Relaxed crystal structures

Tb2CuGe4O12 (P-1), relaxed in PBE:
{"group": "P-1", "cell": {"a": 4.997, "b": 7.328, "c": 8.063, "alpha": 66.18, "beta": 86.68, "gamma": 76.57}, "sites": [["Tb", "2i", 0.0467, 0.7696, 0.4512], ["Cu", "1a", 0, 0, 0], ["Ge", "2i", 0.4178, 0.3843, 0.7977], ["Ge", "2i", 0.4601, 0.1702, 0.2242], ["O", "2i", 0.2042, 0.4238, 0.6159], ["O", "2i", 0.2271, 0.0666, 0.388], ["O", "2i", 0.246, 1.0037, 0.7977], ["O", "2i", 0.2588, 0.7789, 0.1918], ["O", "2i", 0.2669, 0.3157, 0.013], ["O", "2i", 0.4215, 0.6561, 0.7053]]}

Li2CuMn3O8 (C2/m), relaxed in PBE:
{"group": "C2/m", "cell": {"a": 9.97, "b": 5.741, "c": 5.782, "beta": 121.39}, "sites": [["Li", "4i", 0.3876, 0, 0.1417], ["Cu", "2a", 0, 0, 0], ["Mn", "2c", 0, 0, 0.5], ["Mn", "4f", 0.25, 0.25, 0.5], ["O", "4i", 0.2289, 0, 0.7085], ["O", "4i", 0.2656, 0, 0.305], ["O", "8j", 0.0254, 0.225, 0.2812]]}

Li5CuO2(O2)3 (Amm2), relaxed in PBE:
{"group": "Amm2", "cell": {"a": 15.894, "b": 2.886, "c": 5.654}, "sites": [["Cu", "2a", 0, 0, 0.5], ["O", "4c", 0.0772, 0, -0.0052], ["Li", "4c", 0.1495, 0, 0.2907], ["O", "4c", 0.2247, 0, 0.6207], ["O", "4c", 0.3081, 0, 0.6237], ["Li", "4c", 0.3755, 0, -0.0579], ["O", "4c", 0.4518, 0, 0.3061], ["Li", "2b", 0.5, 0, 0.6261]]}

Li7CuO3(O2)4 (Cm), relaxed in PBE:
{"group": "Cm", "cell": {"a": 5.925, "b": 2.839, "c": 22.128, "beta": 94.47}, "sites": [["Cu", "2a", 0.5, 0, 0], ["O", "2a", -0.0145, 0, 0.0563], ["Li", "2a", 0.2928, 0, 0.1021], ["O", "2a", 0.7101, 0, 0.1643], ["O", "2a", 0.7344, 0, 0.2227], ["Li", "2a", 0.1563, 0, 0.2886], ["O", "2a", 0.4704, 0, 0.3253], ["O", "2a", 0.5114, 0, 0.3888], ["Li", "2a", 0.8221, 0, 0.4153], ["Li", "2a", 0.542, 0, 0.4906], ["O", "2a", 0.8508, 0, 0.5054], ["Li", "2a", 0.2897, 0, 0.5664], ["O", "2a", 0.6146, 0, 0.6193], ["O", "2a", 0.6361, 0, 0.6793], ["Li", "2a", 0.9823, 0, 0.7301], ["O", "2a", 0.3228, 0, 0.7793], ["O", "2a", 0.3487, 0, 0.8393], ["Li", "2a", 0.7026, 0, 0.8938], ["O", "2a", 1.0139, 0, 0.9443]]}

Li5CuBeO3(O2)4 (Cm), relaxed in PBE:
{"group": "Cm", "cell": {"a": 5.551, "b": 2.811, "c": 21.719, "beta": 96.79}, "sites": [["Cu", "2a", 0.5, 0, 0], ["O", "2a", -0.0429, 0, 0.0529], ["Be", "2a", -0.0292, 0, 0.1255], ["O", "2a", 0.4437, 0, 0.158], ["Li", "2a", 0.7678, 0, 0.2179], ["O", "2a", 0.1233, 0, 0.2745], ["O", "2a", 0.1577, 0, 0.3356], ["Li", "2a", 0.5076, 0, 0.3888], ["O", "2a", 0.8546, 0, 0.4403], ["O", "2a", 0.8874, 0, 0.5019], ["Li", "2a", 0.2355, 0, 0.5542], ["O", "2a", 0.5835, 0, 0.6065], ["O", "2a", 0.6163, 0, 0.6681], ["Li", "2a", 0.9634, 0, 0.7197], ["O", "2a", 0.3119, 0, 0.7728], ["O", "2a", 0.3445, 0, 0.8339], ["Li", "2a", 0.6976, 0, 0.8902], ["O", "2a", 1.024, 0, 0.9431]]}
